LiGaGeSeS3 (P1)

LiGaGeSeS3 was modelled from NaGaGeS4 (I-4; itself a constructed crystal) by replacing 25% of the S by Se in an ordered pattern, then replacing Na by Li.

Our DFT code relaxed the cell in r2SCAN, with our DFT code's soft PAW datasets, plane waves to 500 eV, Gaussian smearing of 0.02 eV. That geometry also served for the hybrid HSE06 (our DFT code). A copy was also relaxed with PBEsol (our DFT code).

Computing times, on virtual CPUs of a shared AMD EPYC server
Method | k-points | One run
r2SCAN (our DFT code) | 5×5×6 | 1.8 min on 1 CPU
PBEsol (our DFT code) | 5×5×6 | 64 s on 1 CPU
r2SCAN+D3(BJ)-ATM (our DFT code) | 5×5×6 | 52 s on 1 CPU
r2SCANh (VASP) | 3×3×3 | not given
HSE06 (our DFT code) | 3×3×3 | 55 s on 1 CPU
One run is the wall time to compute the 7-atom cell from scratch, at fixed geometry with those k-points, plus any analysis of its bands, orbitals and charges, which differs between methods.

The formation energy's elemental references include the S8 molecule.

data_LiGaGeSeS3
_symmetry_space_group_name_H-M 'P1'
_symmetry_Int_Tables_number 1
_cell_length_a 5.702
_cell_length_b 5.81
_cell_length_c 6.249
_cell_angle_alpha 116.58
_cell_angle_beta 116.7
_cell_angle_gamma 90.39
loop_
_atom_site_label
_atom_site_fract_x
_atom_site_fract_y
_atom_site_fract_z
Li1 0.9832 0.9999 0.9835
Se1 0.3976 0.8783 0.2725
S1 0.1227 0.1506 0.7399
S2 0.8596 0.3789 0.26
S3 0.6254 0.5906 0.74
Ga1 0.5046 0.4958 0.0001
Ge1 0.7569 0.2559 0.5041

Property | r2SCAN | HSE06 | PBEsol
Band gap (eV) | 2.94 | 3.63 | 2.42
Formation energy (eV/atom) | −0.837 | n/a | −0.709
Volume per atom (Å³) | 22.81 | n/a | 22.27
Mean static permittivity | 7.8 | n/a | 8.6
Bulk modulus (GPa) | n/a | n/a | 30
Harmonic-mean electron mass (m_e) | 0.959 | n/a | 0.870

In r2SCAN the gap is indirect; the valence edge is mainly S p and Se p; the conduction edge is mainly S p and Ge s. mBEEF in the program VASP has no result, as its relaxation didn't settle in 14 steps.

At 0 K, r2SCAN finds no imaginary vibration at the zone centre.